Relaxed structures: Pm-3m LuMg(100) on P-6m2 WC(10-11)

4 cells of LuMg(100) on 5 of WC(10-11), with [001] along [10-1-2]; the film is strained by +2.1% and −2.1% in the plane and +0.1% along its normal. The learned potential PET-MAD placed the film on the substrate, for up to three pairs of terminations. DFT then relaxed up to 6 Å on each side of the interface, with the rest of the substrate held and the rest of the film rigid, and the same atoms of each slab alone.

The interface (35 C, 16 Lu, 16 Mg and 35 W atoms), relaxed in r2SCAN+rVV10:
102
Lattice="0 7.5774 0 -7.2623 3.7887 0 0 0 40.32" pbc="T T F"
C -2.908 2.945 6.927
C -0.003 2.945 6.927
C -4.36 6.734 6.927
C -1.455 6.734 6.927
C -5.812 10.522 6.927
W -1.45 1.397 7.213
W -5.808 5.185 7.213
W -2.903 5.185 7.213
W -7.26 8.974 7.213
W -4.355 8.974 7.213
C -0.001 0.858 8.77
C -4.358 4.646 8.77
C -1.453 4.646 8.77
C -5.81 8.435 8.77
C -2.905 8.435 8.77
W -2.906 3.023 9.062
W -0.001 3.023 9.062
W -4.358 6.812 9.062
W -1.453 6.812 9.062
W -5.81 10.601 9.062
C -4.359 2.513 10.665
C -1.454 2.513 10.665
C -5.811 6.301 10.665
C -2.906 6.301 10.665
C -0.001 6.301 10.665
W 0 0.901 10.969
W -4.357 4.69 10.969
W -1.452 4.69 10.969
W -5.81 8.479 10.969
W -2.905 8.479 10.969
C -5.81 4.182 12.548
C -2.905 4.182 12.548
C 0 4.182 12.548
C -4.357 7.971 12.548
C -1.452 7.97 12.548
W -4.357 2.566 12.862
W -1.452 2.566 12.862
W -5.81 6.355 12.862
W -2.905 6.355 12.862
W 0 6.355 12.862
C -2.904 2.056 14.426
C -7.259 5.85 14.43
C -4.354 5.853 14.445
C -1.453 5.853 14.445
C -5.811 9.638 14.43
W -5.809 4.24 14.736
W -2.904 4.241 14.736
W -7.26 8.028 14.736
W -4.355 8.023 14.74
W -1.452 8.023 14.74
C -4.36 3.731 16.283
C -1.447 3.731 16.282
C -5.798 7.518 16.314
C -2.902 7.528 16.342
C -0.007 7.519 16.316
W -2.903 2.095 16.604
W -7.242 5.896 16.622
W -5.826 9.686 16.622
W -4.34 5.923 16.671
W -1.465 5.925 16.672
C -1.409 1.596 18.203
C -5.774 5.432 18.236
C -0.03 5.431 18.239
C -4.398 9.17 18.201
W -4.281 3.731 18.376
W -1.522 3.733 18.373
C -2.903 5.469 18.394
W -5.944 7.59 18.449
W -7.122 3.802 18.455
W -2.903 7.651 18.508
Lu -4.642 5.739 20.345
Lu -1.179 5.74 20.352
Lu -1.114 1.771 20.545
Lu -4.713 9.353 20.547
Mg -6.505 3.749 22.27
Mg -2.91 3.772 22.33
Mg -6.581 7.537 22.275
Mg -2.912 7.516 22.352
Lu -1.094 1.849 24.172
Lu -4.744 5.656 24.155
Lu -1.073 5.659 24.151
Lu -4.725 9.43 24.172
Mg -6.539 3.756 26.01
Mg -2.908 3.756 26.01
Mg -6.539 7.545 26.01
Mg -2.908 7.545 26.01
Lu -1.092 1.862 27.866
Lu -4.723 5.651 27.866
Lu -1.092 5.651 27.866
Lu -4.723 9.439 27.866
Mg -6.537 3.754 29.68
Mg -2.906 3.754 29.68
Mg -6.537 7.543 29.68
Mg -2.906 7.542 29.68
Lu -1.091 1.86 31.529
Lu -4.722 5.649 31.529
Lu -1.091 5.649 31.529
Lu -4.722 9.437 31.529
Mg -6.539 3.752 33.429
Mg -2.907 3.752 33.429
Mg -6.539 7.541 33.429
Mg -2.907 7.541 33.429

The strained slab of Pm-3m LuMg(100) alone (16 Lu and 16 Mg atoms), relaxed in r2SCAN+rVV10:
32
Lattice="0 7.5774 0 -7.2623 3.7887 0 0 0 25.92" pbc="T T F"
Lu -1.094 1.874 6.541
Lu -4.725 5.663 6.541
Lu -1.094 5.663 6.541
Lu -4.725 9.451 6.541
Mg -6.54 3.768 8.309
Mg -2.909 3.768 8.309
Mg -6.54 7.557 8.309
Mg -2.909 7.557 8.309
Lu -1.093 1.874 10.13
Lu -4.724 5.662 10.13
Lu -1.093 5.662 10.13
Lu -4.724 9.451 10.13
Mg -6.541 3.768 11.986
Mg -2.91 3.768 11.986
Mg -6.541 7.557 11.986
Mg -2.91 7.557 11.986
Lu -1.094 1.874 13.843
Lu -4.725 5.663 13.843
Lu -1.094 5.663 13.843
Lu -4.725 9.451 13.843
Mg -6.539 3.766 15.657
Mg -2.908 3.766 15.657
Mg -6.539 7.554 15.657
Mg -2.908 7.554 15.657
Lu -1.093 1.872 17.506
Lu -4.724 5.661 17.506
Lu -1.093 5.661 17.506
Lu -4.724 9.449 17.506
Mg -6.54 3.764 19.406
Mg -2.909 3.764 19.406
Mg -6.54 7.553 19.406
Mg -2.909 7.553 19.406

The interface (35 C, 16 Lu, 16 Mg and 35 W atoms), relaxed in r2SCAN+rVV10:
102
Lattice="0 7.5774 0 -7.2623 3.7887 0 0 0 40.32" pbc="T T F"
C -2.908 2.945 7.193
C -0.003 2.945 7.193
C -4.36 6.734 7.193
C -1.455 6.734 7.193
C -5.812 10.522 7.193
W -1.45 1.397 7.479
W -5.808 5.185 7.479
W -2.903 5.185 7.479
W -7.26 8.974 7.479
W -4.355 8.974 7.479
C -0.001 0.858 9.036
C -4.358 4.646 9.036
C -1.453 4.646 9.036
C -5.81 8.435 9.036
C -2.905 8.435 9.036
W -2.906 3.023 9.328
W -0.001 3.023 9.328
W -4.358 6.812 9.328
W -1.453 6.812 9.328
W -5.81 10.601 9.328
C -4.359 2.513 10.931
C -1.454 2.513 10.931
C -5.811 6.301 10.931
C -2.906 6.301 10.931
C -0.001 6.301 10.931
W 0 0.901 11.235
W -4.357 4.69 11.235
W -1.452 4.69 11.235
W -5.81 8.479 11.235
W -2.905 8.479 11.235
C -5.81 4.182 12.814
C -2.905 4.182 12.814
C 0 4.182 12.814
C -4.357 7.971 12.814
C -1.452 7.97 12.814
W -4.357 2.566 13.128
W -1.452 2.566 13.128
W -5.81 6.355 13.128
W -2.905 6.355 13.128
W 0 6.355 13.128
C -2.904 2.063 14.705
C 0 2.06 14.698
C -4.357 5.844 14.694
C -1.451 5.85 14.698
C -5.809 9.641 14.705
W -5.809 4.236 15.004
W -2.904 4.236 15.004
W -7.259 8.026 15
W -4.356 8.027 14.999
W -1.455 8.026 15.001
C -4.356 3.735 16.596
C -1.448 3.731 16.587
C -5.806 7.522 16.57
C -2.909 7.521 16.569
C -0.002 7.519 16.588
W -2.915 2.119 16.915
W -0.015 2.108 16.889
W -4.357 5.893 16.877
W -1.435 5.897 16.89
W -5.797 9.697 16.917
C -5.84 5.388 18.43
C -2.872 5.389 18.431
C -1.505 1.635 18.466
C -7.211 9.218 18.47
C -4.356 9.213 18.545
W -4.352 3.837 18.74
W -1.379 3.808 18.722
W -5.796 7.533 18.693
W -2.923 7.532 18.692
W -0.073 7.601 18.722
Mg -2.712 2.059 20.453
Mg -6.004 9.637 20.456
Mg -5.97 5.522 20.641
Mg -2.716 5.528 20.641
Lu -0.577 3.757 22.151
Lu -0.864 7.552 22.153
Lu -4.349 7.601 22.282
Lu -4.347 3.721 22.515
Mg -2.448 1.883 24.103
Mg -6.216 5.648 24.084
Mg -2.483 5.644 24.086
Mg -6.249 9.456 24.104
Lu -4.348 3.764 25.94
Lu -0.717 3.764 25.94
Lu -4.348 7.553 25.94
Lu -0.717 7.553 25.94
Mg -2.533 1.87 27.797
Mg -6.164 5.658 27.797
Mg -2.533 5.658 27.797
Mg -6.164 9.447 27.797
Lu -4.352 3.765 29.621
Lu -0.721 3.765 29.621
Lu -4.352 7.554 29.621
Lu -0.721 7.554 29.621
Mg -2.531 1.872 31.447
Mg -6.162 5.661 31.447
Mg -2.531 5.661 31.447
Mg -6.162 9.45 31.447
Lu -4.346 3.766 33.269
Lu -0.715 3.766 33.269
Lu -4.346 7.555 33.269
Lu -0.715 7.555 33.269

The strained slab of Pm-3m LuMg(100) alone (16 Lu and 16 Mg atoms), relaxed in r2SCAN+rVV10:
32
Lattice="0 7.5774 0 -7.2623 3.7887 0 0 0 25.92" pbc="T T F"
Mg -2.538 1.825 6.412
Mg -6.171 5.614 6.413
Mg -2.539 5.617 6.413
Mg -6.171 9.405 6.412
Lu -4.355 3.72 8.399
Lu -0.724 3.721 8.4
Lu -4.355 7.511 8.399
Lu -0.724 7.509 8.4
Mg -2.539 1.827 10.253
Mg -6.17 5.616 10.253
Mg -2.54 5.616 10.253
Mg -6.171 9.404 10.253
Lu -4.355 3.721 12.076
Lu -0.724 3.721 12.076
Lu -4.355 7.51 12.076
Lu -0.724 7.51 12.076
Mg -2.54 1.827 13.932
Mg -6.171 5.616 13.932
Mg -2.54 5.616 13.932
Mg -6.171 9.404 13.932
Lu -4.359 3.723 15.757
Lu -0.728 3.722 15.757
Lu -4.359 7.511 15.757
Lu -0.728 7.511 15.757
Mg -2.538 1.829 17.582
Mg -6.169 5.618 17.582
Mg -2.538 5.618 17.582
Mg -6.169 9.407 17.582
Lu -4.353 3.723 19.405
Lu -0.722 3.723 19.405
Lu -4.353 7.512 19.405
Lu -0.722 7.512 19.405
